Relaxed surfaces of Ta2Co3Rh3 (Im-3m)

Miller indices refer to the conventional cell with roughly a = 7.5 Å. A slab's termination, or an adsorbate's site, needn't be the most stable one. Unless it was free, the lattice is the bulk crystal's, which may come from another functional.

A (111) slab (30 Co, 30 Rh and 20 Ta atoms, net moment 41.5 μB), relaxed in r2SCAN:
80
Lattice="10.661 0 0 5.3305 9.2327 0 0 0 23.6777" pbc="T T F"
Rh 9.292 3.817 7.459
Rh 12.03 3.817 7.459
Rh 7.952 6.139 7.459
Rh 13.37 6.139 7.459
Rh 9.321 8.509 7.459
Rh 12.001 8.509 7.459
Co 10.661 1.466 7.56
Ta 2.728 1.575 7.621
Ta 7.933 1.575 7.621
Co 5.33 1.664 7.578
Co 4.106 3.785 7.578
Co 6.555 3.785 7.578
Ta 5.33 6.083 7.621
Ta 10.661 6.155 7.621
Co 6.6 8.5 7.56
Co 14.722 8.5 7.56
Co 4.029 2.326 9.633
Co 6.632 2.326 9.633
Co 5.33 4.581 9.633
Ta 8.014 4.627 9.588
Co 10.661 4.646 9.631
Ta 13.308 4.627 9.588
Co 9.354 6.91 9.631
Co 11.968 6.91 9.631
Ta 10.661 9.212 9.588
Rh 2.662 0.004 9.667
Rh 7.999 0.004 9.667
Rh 1.334 2.304 9.667
Rh 9.327 2.304 9.667
Rh 4.003 6.925 9.667
Rh 6.658 6.925 9.667
Ta 0 0 9.783
Rh 3.998 0.769 11.839
Rh 6.663 0.769 11.839
Rh 2.665 3.078 11.839
Ta 5.33 3.078 11.839
Rh 7.996 3.078 11.839
Ta 10.661 3.078 11.839
Rh 3.998 5.386 11.839
Rh 6.663 5.386 11.839
Co 9.352 5.399 11.771
Co 11.97 5.399 11.771
Ta 7.996 7.694 11.839
Co 10.661 7.667 11.771
Ta 13.326 7.694 11.839
Co 1.309 0.756 11.907
Co 9.352 0.756 11.907
Co 5.33 7.721 11.907
Ta 10.661 6.155 13.895
Co 10.661 1.51 14.047
Co 5.33 1.575 14.044
Co 4.029 3.829 14.044
Co 6.632 3.829 14.044
Rh 9.327 3.851 14.01
Rh 11.995 3.851 14.01
Rh 7.999 6.151 14.01
Rh 13.323 6.151 14.01
Co 6.638 8.478 14.047
Rh 9.333 8.463 14.01
Rh 11.989 8.463 14.01
Co 14.684 8.478 14.047
Ta 2.647 1.528 14.09
Ta 8.014 1.528 14.09
Ta 5.33 6.176 14.09
Ta 0 0 16.057
Ta 5.33 0.072 16.057
Co 4.106 2.371 16.1
Co 6.555 2.371 16.1
Co 5.33 4.491 16.1
Ta 2.728 4.58 16.057
Ta 7.933 4.58 16.057
Co 10.661 4.689 16.118
Co 9.391 6.888 16.118
Co 11.931 6.888 16.118
Rh 2.709 0.016 16.219
Rh 7.952 0.016 16.219
Rh 1.369 2.338 16.219
Rh 9.292 2.338 16.219
Rh 3.99 6.879 16.219
Rh 6.671 6.879 16.219

A (110) slab (12 Co, 12 Rh and 8 Ta atoms, net moment 15.2 μB), relaxed in r2SCAN with the first 16 atoms held:
32
Lattice="6.5285 0 0 -2.1762 6.1551 0 0 0 24.2284" pbc="T T F"
Rh 5.44 0.769 10.115
Co 3.228 2.334 10.071
Co 1.125 3.821 10.071
Rh -1.088 5.386 10.115
Rh 3.264 0 11.448
Ta 1.088 1.539 11.448
Rh -1.088 3.078 11.448
Ta 3.264 4.616 11.448
Co 5.477 0.744 12.825
Rh 3.264 2.308 12.78
Rh 1.088 3.847 12.78
Co -1.125 5.412 12.825
Ta 3.264 0 14.113
Co 1.052 1.487 14.113
Ta -1.088 3.078 14.113
Co 3.301 4.668 14.113
Rh 5.372 0.817 7.461
Rh -1.02 5.338 7.461
Co 3.141 2.395 7.766
Co 1.211 3.76 7.766
Co 1.044 1.477 8.722
Co 3.308 4.678 8.722
Ta 3.264 0 8.756
Ta -1.088 3.078 8.756
Co 5.469 0.749 15.451
Rh 3.258 2.313 15.486
Rh 1.095 3.842 15.486
Co -1.117 5.406 15.451
Ta 1.041 1.473 16.51
Ta 3.311 4.683 16.51
Rh 3.264 0 16.712
Rh -1.088 3.078 16.712

A (211) slab (24 Co, 24 Rh and 16 Ta atoms, net moment 30.4 μB), relaxed in r2SCAN with the first 24 atoms held:
64
Lattice="6.5285 0 0 0 10.661 0 0 0 26.4925" pbc="T T F"
Rh 5.44 3.998 11.349
Rh 5.44 6.663 11.349
Co 5.404 1.288 11.374
Co 5.404 9.373 11.374
Ta 1.088 0 12.118
Rh 1.088 2.665 12.118
Ta 1.088 5.33 12.118
Rh 1.088 7.996 12.118
Co 3.301 1.288 12.862
Rh 3.264 3.998 12.887
Rh 3.264 6.663 12.887
Co 3.301 9.373 12.862
Co 5.404 0 13.605
Ta 5.44 2.665 13.657
Co 5.477 5.33 13.708
Ta 5.44 7.996 13.657
Rh 1.088 1.333 14.426
Rh 1.088 9.328 14.426
Co 1.052 4.043 14.452
Co 1.052 6.618 14.452
Ta 3.264 0 15.196
Rh 3.264 2.665 15.196
Ta 3.264 5.33 15.196
Rh 3.264 7.996 15.196
Co 1.208 0 7.616
Ta 1.168 2.816 7.742
Ta 1.168 7.845 7.742
Co 1.391 5.33 7.875
Rh 3.274 1.388 8.252
Rh 3.274 9.273 8.252
Co 3.301 4.016 8.392
Co 3.301 6.645 8.392
Rh 5.47 2.716 8.925
Rh 5.47 7.945 8.925
Ta 5.5 5.33 9.045
Ta 5.384 0 9.157
Rh 1.059 1.335 9.797
Co 1.116 4.008 9.847
Co 1.116 6.653 9.847
Rh 1.059 9.326 9.797
Co 3.253 5.33 10.508
Co 3.271 0 10.553
Ta 3.275 2.638 10.57
Ta 3.275 8.023 10.57
Co 5.481 4.042 15.947
Co 5.481 6.619 15.947
Rh 5.438 1.327 15.976
Rh 5.438 9.334 15.976
Co 1.091 0 16.74
Co 1.101 5.33 16.707
Ta 1.066 2.71 16.757
Ta 1.066 7.951 16.757
Co 3.258 1.25 17.528
Rh 3.333 3.986 17.513
Rh 3.333 6.675 17.513
Co 3.258 9.411 17.528
Ta 5.57 5.33 18.105
Ta 5.518 0 18.173
Rh 5.478 2.593 18.303
Rh 5.478 8.068 18.303
Co 1.31 1.24 18.837
Co 1.31 9.421 18.837
Rh 1.081 3.998 18.974
Rh 1.081 6.663 18.974

A (100) slab (18 Co, 18 Rh and 12 Ta atoms, net moment 22.9 μB), relaxed in r2SCAN with the first 16 atoms held:
48
Lattice="7.5385 0 0 0 7.5385 0 0 0 24.3863" pbc="T T F"
Rh 1.885 0 11.219
Rh 5.654 0 11.219
Rh 0 1.885 11.219
Co 3.769 1.948 11.219
Co 1.948 3.769 11.219
Co 5.591 3.769 11.219
Co 3.769 5.591 11.219
Rh 0 5.654 11.219
Co 3.769 3.769 13.041
Rh 3.769 0 13.104
Ta 1.885 1.885 13.104
Ta 5.654 1.885 13.104
Rh 0 3.769 13.104
Ta 1.885 5.654 13.104
Ta 5.654 5.654 13.104
Co 0 0 13.167
Rh 3.769 1.841 7.452
Rh 1.841 3.769 7.452
Rh 5.697 3.769 7.452
Rh 3.769 5.697 7.452
Co 1.815 0 7.562
Co 5.724 0 7.562
Co 0 1.815 7.562
Co 0 5.724 7.562
Co 0 0 9.271
Rh 3.769 0 9.325
Ta 1.962 1.962 9.344
Ta 5.576 1.962 9.344
Rh 0 3.769 9.325
Co 3.769 3.769 9.268
Ta 1.962 5.576 9.344
Ta 5.576 5.576 9.344
Co 1.859 0 14.959
Co 5.679 0 14.959
Co 0 1.859 14.959
Rh 3.769 1.879 15.037
Rh 1.879 3.769 15.037
Rh 5.659 3.769 15.037
Co 0 5.679 14.959
Rh 3.769 5.659 15.037
Co 0 0 16.55
Ta 1.726 1.726 16.753
Ta 5.812 1.726 16.753
Co 3.769 3.769 16.791
Ta 1.726 5.812 16.753
Ta 5.812 5.812 16.753
Rh 3.769 0 16.89
Rh 0 3.769 16.89
